Relaxed crystal structures

As (Cmce), relaxed in PBE:
{"group": "Cmce", "cell": {"a": 3.698, "b": 11.445, "c": 4.694}, "sites": [["As", "8f", 0, 0.1055, 0.0695]]}

As (Pm-3m), relaxed in PBE:
{"group": "Pm-3m", "cell": {"a": 2.731}, "sites": [["As", "1a", 0, 0, 0]]}

As (Im-3m), relaxed in PBE:
{"group": "Im-3m", "cell": {"a": 3.364}, "sites": [["As", "2a", 0, 0, 0]]}

As (I4/mcm), relaxed in PBE:
{"group": "I4/mcm", "cell": {"a": 7.88, "c": 11.02}, "sites": [["As", "8h", 0.1547, 0.6547, 0], ["As", "16l", 0.1839, 0.6839, 0.344], ["As", "8f", 0, 0, 0.1127]]}

As (R-3m), relaxed in PBE:
{"group": "R-3m", "cell": {"a": 3.807, "c": 10.87}, "sites": [["As", "6c", 0, 0, 0.226]]}

As (P6/mmm), relaxed in PBE:
{"group": "P6/mmm", "cell": {"a": 2.912, "c": 2.732}, "sites": [["As", "1a", 0, 0, 0]]}

As (I41/amd), relaxed in PBE:
{"group": "I4_1/amd", "origin": 1, "cell": {"a": 5.345, "c": 2.839}, "sites": [["As", "4a", 0, 0, 0]]}

As (I4/mmm), relaxed in PBE:
{"group": "I4/mmm", "cell": {"a": 2.713, "c": 17.015}, "sites": [["As", "2a", 0, 0, 0], ["As", "4e", 0, 0, 0.1569]]}

As (Cmmm), relaxed in PBE:
{"group": "Cmmm", "cell": {"a": 2.722, "b": 16.625, "c": 2.73}, "sites": [["As", "2a", 0, 0, 0], ["As", "4i", 0, 0.1609, 0]]}

As (I-43d), relaxed in PBE:
{"group": "I-43d", "cell": {"a": 6.175}, "sites": [["As", "12a", 0.375, 0, 0.25]]}

As (Cmmm), relaxed in PBE:
{"group": "Cmmm", "cell": {"a": 5.422, "b": 5.73, "c": 2.796}, "sites": [["As", "4i", 0, 0.2172, 0]]}
